Relaxed structures from a DFT study of Al(CH3CH(CH2)CH3)Br adsorbed on Al-terminated Al3Ta(110)

They can include metastable forms and reference structures, such as a clean host or a free molecule. Learned potentials proposed many of the starting structures, and made any amorphous part.

A slab (Al67BrC4H9Ta18), relaxed in rev-vdW-DF2 with the first 48 atoms held:
99
Lattice="10.8783 0 0 -2.7196 12.8247 0 0 0 27.5" pbc="T T F"
Al 1.36 2.138 6
Al 4.079 2.138 6
Al 6.799 2.138 6
Al 9.518 2.138 6
Al -1.36 6.412 6
Al 1.36 6.412 6
Al 4.079 6.412 6
Al 6.799 6.412 6
Al -1.36 10.687 6
Al 1.36 10.687 6
Al 4.079 10.687 6
Al 6.799 10.687 6
Al 0 0 7.36
Ta 2.72 0 7.36
Al 5.439 0 7.36
Ta 8.159 0 7.36
Ta 0 4.275 7.36
Al 2.72 4.275 7.36
Ta 5.439 4.275 7.36
Al 8.159 4.275 7.36
Al 0 8.55 7.36
Ta 2.72 8.55 7.36
Al 5.439 8.55 7.36
Ta 8.159 8.55 7.36
Al 1.36 2.138 8.72
Al 4.079 2.138 8.72
Al 6.799 2.138 8.72
Al 9.518 2.138 8.72
Al -1.36 6.412 8.72
Al 1.36 6.412 8.72
Al 4.079 6.412 8.72
Al 6.799 6.412 8.72
Al -1.36 10.687 8.72
Al 1.36 10.687 8.72
Al 4.079 10.687 8.72
Al 6.799 10.687 8.72
Ta 0 0 10.079
Al 2.72 0 10.079
Ta 5.439 0 10.079
Al 8.159 0 10.079
Al 0 4.275 10.079
Ta 2.72 4.275 10.079
Al 5.439 4.275 10.079
Ta 8.159 4.275 10.079
Ta 0 8.55 10.079
Al 2.72 8.55 10.079
Ta 5.439 8.55 10.079
Al 8.159 8.55 10.079
Al 1.359 2.141 11.387
Al 4.078 2.133 11.421
Al 6.798 2.138 11.418
Al 9.515 2.14 11.413
Al 1.358 6.416 11.415
Al 4.083 6.413 11.414
Al 6.799 6.408 11.411
Al 9.517 6.41 11.413
Al -1.357 10.692 11.399
Al 1.359 10.685 11.42
Al 4.076 10.684 11.4
Al 6.795 10.685 11.409
Ta 8.153 -0.001 12.781
Ta -0.006 4.282 12.783
Ta 5.44 4.279 12.788
Ta 8.159 8.542 12.784
Ta 2.73 8.56 12.781
Ta -0.011 12.816 12.832
Al 10.853 0.008 12.975
Al 2.721 4.296 13.016
Al 8.154 4.277 13.009
Al 5.446 8.538 12.996
Al 0.01 8.554 13.025
Al 2.722 12.801 12.987
Al 1.324 2.192 13.998
Al -1.405 10.643 14.008
Al 4.112 10.669 14.022
Al 6.791 10.685 14.05
Al 6.798 2.131 14.064
Al 9.499 2.144 14.051
Al 4.102 2.172 14.061
Al -1.357 6.415 14.054
Al 1.363 6.425 14.059
Al 4.075 6.424 14.055
Al 6.796 6.411 14.053
Al 1.409 10.643 14.133
Al -0.13 12.8 15.522
H 10.524 0.113 16.139
Br 1.426 11.188 16.671
H 1.47 1.83 16.876
C 1.526 0.732 17.026
H -1.978 10.887 17.119
C 0.098 0.162 17.153
H 10.03 2.087 17.57
C 8.274 11.566 17.721
H 7.26 11.138 17.757
H 2.073 0.593 17.977
C 10.082 1.073 17.999
H 9.055 0.678 18.064
H -2.198 11.565 18.747
H 10.479 1.163 19.023

A slab (Al67BrC4H9Ta18), relaxed in rev-vdW-DF2 with the first 48 atoms held:
99
Lattice="10.8783 0 0 -2.7196 12.8247 0 0 0 27.5" pbc="T T F"
Al 1.36 2.138 6
Al 4.079 2.138 6
Al 6.799 2.138 6
Al 9.518 2.138 6
Al -1.36 6.412 6
Al 1.36 6.412 6
Al 4.079 6.412 6
Al 6.799 6.412 6
Al -1.36 10.687 6
Al 1.36 10.687 6
Al 4.079 10.687 6
Al 6.799 10.687 6
Al 0 0 7.36
Ta 2.72 0 7.36
Al 5.439 0 7.36
Ta 8.159 0 7.36
Ta 0 4.275 7.36
Al 2.72 4.275 7.36
Ta 5.439 4.275 7.36
Al 8.159 4.275 7.36
Al 0 8.55 7.36
Ta 2.72 8.55 7.36
Al 5.439 8.55 7.36
Ta 8.159 8.55 7.36
Al 1.36 2.138 8.72
Al 4.079 2.138 8.72
Al 6.799 2.138 8.72
Al 9.518 2.138 8.72
Al -1.36 6.412 8.72
Al 1.36 6.412 8.72
Al 4.079 6.412 8.72
Al 6.799 6.412 8.72
Al -1.36 10.687 8.72
Al 1.36 10.687 8.72
Al 4.079 10.687 8.72
Al 6.799 10.687 8.72
Ta 0 0 10.079
Al 2.72 0 10.079
Ta 5.439 0 10.079
Al 8.159 0 10.079
Al 0 4.275 10.079
Ta 2.72 4.275 10.079
Al 5.439 4.275 10.079
Ta 8.159 4.275 10.079
Ta 0 8.55 10.079
Al 2.72 8.55 10.079
Ta 5.439 8.55 10.079
Al 8.159 8.55 10.079
Al 1.359 2.143 11.422
Al 4.077 2.136 11.418
Al 6.795 2.134 11.412
Al 9.519 2.135 11.388
Al -1.359 6.407 11.399
Al 1.358 6.415 11.421
Al 4.077 6.415 11.399
Al 6.796 6.414 11.409
Al -1.358 10.688 11.418
Al 1.359 10.688 11.415
Al 4.079 10.688 11.411
Al 6.798 10.688 11.411
Ta -0.011 4.285 12.83
Ta 5.433 4.275 12.781
Ta 2.73 8.544 12.783
Ta 8.158 8.552 12.781
Ta 0 12.823 12.788
Ta 5.433 12.816 12.783
Al 2.722 4.299 12.986
Al 8.133 4.267 12.975
Al 0.008 8.546 13.024
Al 5.447 8.561 12.996
Al 2.714 12.82 13.012
Al 8.161 12.807 13.014
Al 9.481 2.083 13.999
Al 4.111 6.431 14.022
Al 6.79 6.414 14.05
Al 9.474 6.455 14.009
Al 1.38 2.105 14.064
Al 4.08 2.145 14.063
Al 6.78 2.131 14.05
Al 1.41 6.457 14.134
Al -1.357 10.684 14.059
Al 1.361 10.678 14.058
Al 4.073 10.677 14.05
Al 6.798 10.687 14.055
Al -0.132 4.299 15.521
H 7.799 4.221 16.132
Br 1.436 5.899 16.67
H 9.581 2.464 16.868
C 9.664 3.559 17.021
C 8.25 4.163 17.146
H 8.943 6.248 17.109
H 7.256 2.263 17.565
C 8.301 5.584 17.713
H 7.297 6.036 17.749
C 7.332 3.276 17.992
H -0.666 3.683 17.973
H 6.315 3.695 18.055
H 8.708 5.577 18.738
H 7.725 3.178 19.018

A slab (Al67BrC4H9Ta18), relaxed in rev-vdW-DF2 with the first 48 atoms held:
99
Lattice="10.8783 0 0 -2.7196 12.8247 0 0 0 27.5" pbc="T T F"
Al 1.36 2.138 6
Al 4.079 2.138 6
Al 6.799 2.138 6
Al 9.518 2.138 6
Al -1.36 6.412 6
Al 1.36 6.412 6
Al 4.079 6.412 6
Al 6.799 6.412 6
Al -1.36 10.687 6
Al 1.36 10.687 6
Al 4.079 10.687 6
Al 6.799 10.687 6
Al 0 0 7.36
Ta 2.72 0 7.36
Al 5.439 0 7.36
Ta 8.159 0 7.36
Ta 0 4.275 7.36
Al 2.72 4.275 7.36
Ta 5.439 4.275 7.36
Al 8.159 4.275 7.36
Al 0 8.55 7.36
Ta 2.72 8.55 7.36
Al 5.439 8.55 7.36
Ta 8.159 8.55 7.36
Al 1.36 2.138 8.72
Al 4.079 2.138 8.72
Al 6.799 2.138 8.72
Al 9.518 2.138 8.72
Al -1.36 6.412 8.72
Al 1.36 6.412 8.72
Al 4.079 6.412 8.72
Al 6.799 6.412 8.72
Al -1.36 10.687 8.72
Al 1.36 10.687 8.72
Al 4.079 10.687 8.72
Al 6.799 10.687 8.72
Ta 0 0 10.079
Al 2.72 0 10.079
Ta 5.439 0 10.079
Al 8.159 0 10.079
Al 0 4.275 10.079
Ta 2.72 4.275 10.079
Al 5.439 4.275 10.079
Ta 8.159 4.275 10.079
Ta 0 8.55 10.079
Al 2.72 8.55 10.079
Ta 5.439 8.55 10.079
Al 8.159 8.55 10.079
Al 1.36 2.137 11.411
Al 4.078 2.137 11.41
Al 6.8 2.137 11.415
Al 9.517 2.136 11.418
Al -1.362 6.419 11.41
Al 1.362 6.41 11.413
Al 4.081 6.41 11.392
Al 6.801 6.412 11.42
Al -1.361 10.687 11.386
Al 1.364 10.69 11.401
Al 4.082 10.689 11.419
Al 6.8 10.681 11.424
Ta 2.726 0.004 12.776
Ta 8.159 0.003 12.789
Ta -0.001 4.271 12.782
Ta 5.427 4.283 12.773
Ta 2.727 8.55 12.78
Ta 8.17 8.54 12.855
Al -0.002 0.017 13.014
Al 5.446 0.011 13.011
Al 2.708 4.26 12.996
Al 8.15 4.28 13.02
Al 5.437 8.523 12.987
Al 0.028 8.553 12.972
Al 4.084 2.147 14.049
Al -1.312 6.369 14.035
Al 4.041 6.389 14.012
Al -1.326 10.74 13.991
Al 1.382 10.7 14.028
Al 1.362 2.133 14.056
Al 9.515 2.14 14.059
Al 6.793 2.152 14.058
Al 1.366 6.412 14.059
Al 6.743 6.353 14.131
Al 4.077 10.681 14.064
Al 6.774 10.725 14.068
Al 8.276 8.507 15.565
H 0.469 9.319 16.198
H -1.204 11.447 16.42
Br 6.552 6.805 16.595
C 0.493 9.356 17.304
C 8.887 8.898 17.437
C -1.134 11.292 17.514
H 1.32 10.021 17.601
H 0.733 8.338 17.651
H 9.081 7.884 17.833
H 7.946 9.216 17.927
C -0.85 9.831 17.857
H -2.088 11.628 17.949
H -0.334 11.958 17.875
H -0.779 9.775 18.962

A slab (Al67BrC4H9Ta18), relaxed in rev-vdW-DF2 with the first 48 atoms held:
99
Lattice="10.8783 0 0 -2.7196 12.8247 0 0 0 27.5" pbc="T T F"
Al 1.36 2.138 6
Al 4.079 2.138 6
Al 6.799 2.138 6
Al 9.518 2.138 6
Al -1.36 6.412 6
Al 1.36 6.412 6
Al 4.079 6.412 6
Al 6.799 6.412 6
Al -1.36 10.687 6
Al 1.36 10.687 6
Al 4.079 10.687 6
Al 6.799 10.687 6
Al 0 0 7.36
Ta 2.72 0 7.36
Al 5.439 0 7.36
Ta 8.159 0 7.36
Ta 0 4.275 7.36
Al 2.72 4.275 7.36
Ta 5.439 4.275 7.36
Al 8.159 4.275 7.36
Al 0 8.55 7.36
Ta 2.72 8.55 7.36
Al 5.439 8.55 7.36
Ta 8.159 8.55 7.36
Al 1.36 2.138 8.72
Al 4.079 2.138 8.72
Al 6.799 2.138 8.72
Al 9.518 2.138 8.72
Al -1.36 6.412 8.72
Al 1.36 6.412 8.72
Al 4.079 6.412 8.72
Al 6.799 6.412 8.72
Al -1.36 10.687 8.72
Al 1.36 10.687 8.72
Al 4.079 10.687 8.72
Al 6.799 10.687 8.72
Ta 0 0 10.079
Al 2.72 0 10.079
Ta 5.439 0 10.079
Al 8.159 0 10.079
Al 0 4.275 10.079
Ta 2.72 4.275 10.079
Al 5.439 4.275 10.079
Ta 8.159 4.275 10.079
Ta 0 8.55 10.079
Al 2.72 8.55 10.079
Ta 5.439 8.55 10.079
Al 8.159 8.55 10.079
Al 1.36 2.134 11.384
Al 4.082 2.136 11.413
Al 6.8 2.138 11.418
Al 9.519 2.139 11.411
Al -1.36 6.415 11.421
Al 1.356 6.406 11.403
Al 4.083 6.414 11.412
Al 6.802 6.416 11.401
Al -1.358 10.684 11.416
Al 1.362 10.69 11.413
Al 4.079 10.691 11.411
Al 6.796 10.686 11.415
Ta 0.009 4.278 12.83
Ta 5.443 4.277 12.784
Ta 8.149 8.54 12.782
Ta 2.721 8.56 12.781
Ta 0.007 12.82 12.779
Ta 5.439 12.822 12.788
Al 2.743 4.269 12.973
Al 8.155 4.301 12.992
Al -0.01 8.547 13.023
Al 5.433 8.562 12.998
Al 2.724 12.823 13.007
Al 8.158 12.804 13.014
Al 1.395 2.084 13.992
Al 9.492 2.111 14.038
Al 6.768 6.432 14.023
Al 1.412 6.472 14.018
Al 4.098 2.129 14.051
Al 6.8 2.142 14.062
Al 4.088 6.416 14.058
Al 9.471 6.455 14.136
Al -1.361 10.678 14.061
Al 1.357 10.688 14.053
Al 4.082 10.691 14.052
Al 6.805 10.678 14.056
Al 0.226 4.367 15.513
H 1.128 1.543 16.369
H 2.375 3.749 16.721
Br 9.49 5.908 16.677
C 1.312 3.615 17
H 9.738 2.279 17.106
C 1.038 2.134 17.315
C -0.385 1.925 17.832
H 3.092 1.652 17.869
H 1.152 4.22 17.912
H 10.286 0.864 18.033
C 2.075 1.552 18.278
H 1.889 0.484 18.474
H 10.335 2.491 18.765
H 2.046 2.087 19.241

A slab (Al67BrC4H9Ta18), relaxed in rev-vdW-DF2 with the first 48 atoms held:
99
Lattice="10.8783 0 0 -2.7196 12.8247 0 0 0 27.5" pbc="T T F"
Al 1.36 2.138 6
Al 4.079 2.138 6
Al 6.799 2.138 6
Al 9.518 2.138 6
Al -1.36 6.412 6
Al 1.36 6.412 6
Al 4.079 6.412 6
Al 6.799 6.412 6
Al -1.36 10.687 6
Al 1.36 10.687 6
Al 4.079 10.687 6
Al 6.799 10.687 6
Al 0 0 7.36
Ta 2.72 0 7.36
Al 5.439 0 7.36
Ta 8.159 0 7.36
Ta 0 4.275 7.36
Al 2.72 4.275 7.36
Ta 5.439 4.275 7.36
Al 8.159 4.275 7.36
Al 0 8.55 7.36
Ta 2.72 8.55 7.36
Al 5.439 8.55 7.36
Ta 8.159 8.55 7.36
Al 1.36 2.138 8.72
Al 4.079 2.138 8.72
Al 6.799 2.138 8.72
Al 9.518 2.138 8.72
Al -1.36 6.412 8.72
Al 1.36 6.412 8.72
Al 4.079 6.412 8.72
Al 6.799 6.412 8.72
Al -1.36 10.687 8.72
Al 1.36 10.687 8.72
Al 4.079 10.687 8.72
Al 6.799 10.687 8.72
Ta 0 0 10.079
Al 2.72 0 10.079
Ta 5.439 0 10.079
Al 8.159 0 10.079
Al 0 4.275 10.079
Ta 2.72 4.275 10.079
Al 5.439 4.275 10.079
Ta 8.159 4.275 10.079
Ta 0 8.55 10.079
Al 2.72 8.55 10.079
Ta 5.439 8.55 10.079
Al 8.159 8.55 10.079
Al 1.362 2.131 11.403
Al 4.078 2.14 11.422
Al 6.797 2.141 11.4
Al 9.516 2.139 11.412
Al 1.361 6.413 11.418
Al 4.079 6.412 11.415
Al 6.799 6.412 11.411
Al 9.517 6.413 11.412
Al -1.359 10.685 11.385
Al 1.36 10.69 11.412
Al 4.077 10.687 11.418
Al 6.795 10.685 11.412
Ta 2.711 0.005 12.829
Ta 8.154 0.001 12.785
Ta -0.001 4.28 12.779
Ta 5.448 4.269 12.783
Ta 2.719 8.548 12.788
Ta 8.152 8.543 12.78
Al 5.443 0.027 12.991
Al 2.728 4.272 13.022
Al 8.167 4.288 12.998
Al 0.001 8.533 13.012
Al 5.433 8.544 13.011
Al 8.135 12.818 12.974
Al 1.308 2.194 14.019
Al 6.83 2.158 14.023
Al 6.794 6.405 14.05
Al -1.397 10.633 13.993
Al 1.384 10.662 14.041
Al 9.509 2.14 14.059
Al 4.129 2.182 14.136
Al 1.36 6.411 14.06
Al 4.081 6.403 14.057
Al 9.517 6.416 14.058
Al 4.08 10.693 14.062
Al 6.781 10.678 14.051
Al 2.497 0.091 15.513
H -1.142 10.098 16.374
Br 4.114 1.629 16.677
H -2.379 12.315 16.712
C -1.318 12.173 16.998
H 1.122 10.818 17.137
C -1.06 10.69 17.319
H 7.754 10.225 17.848
C 0.355 10.473 17.854
H -1.159 12.779 17.909
H 0.551 9.41 18.061
C -2.114 10.119 18.27
H 8.941 9.051 18.472
H 0.506 11.039 18.788
H -2.093 10.657 19.232
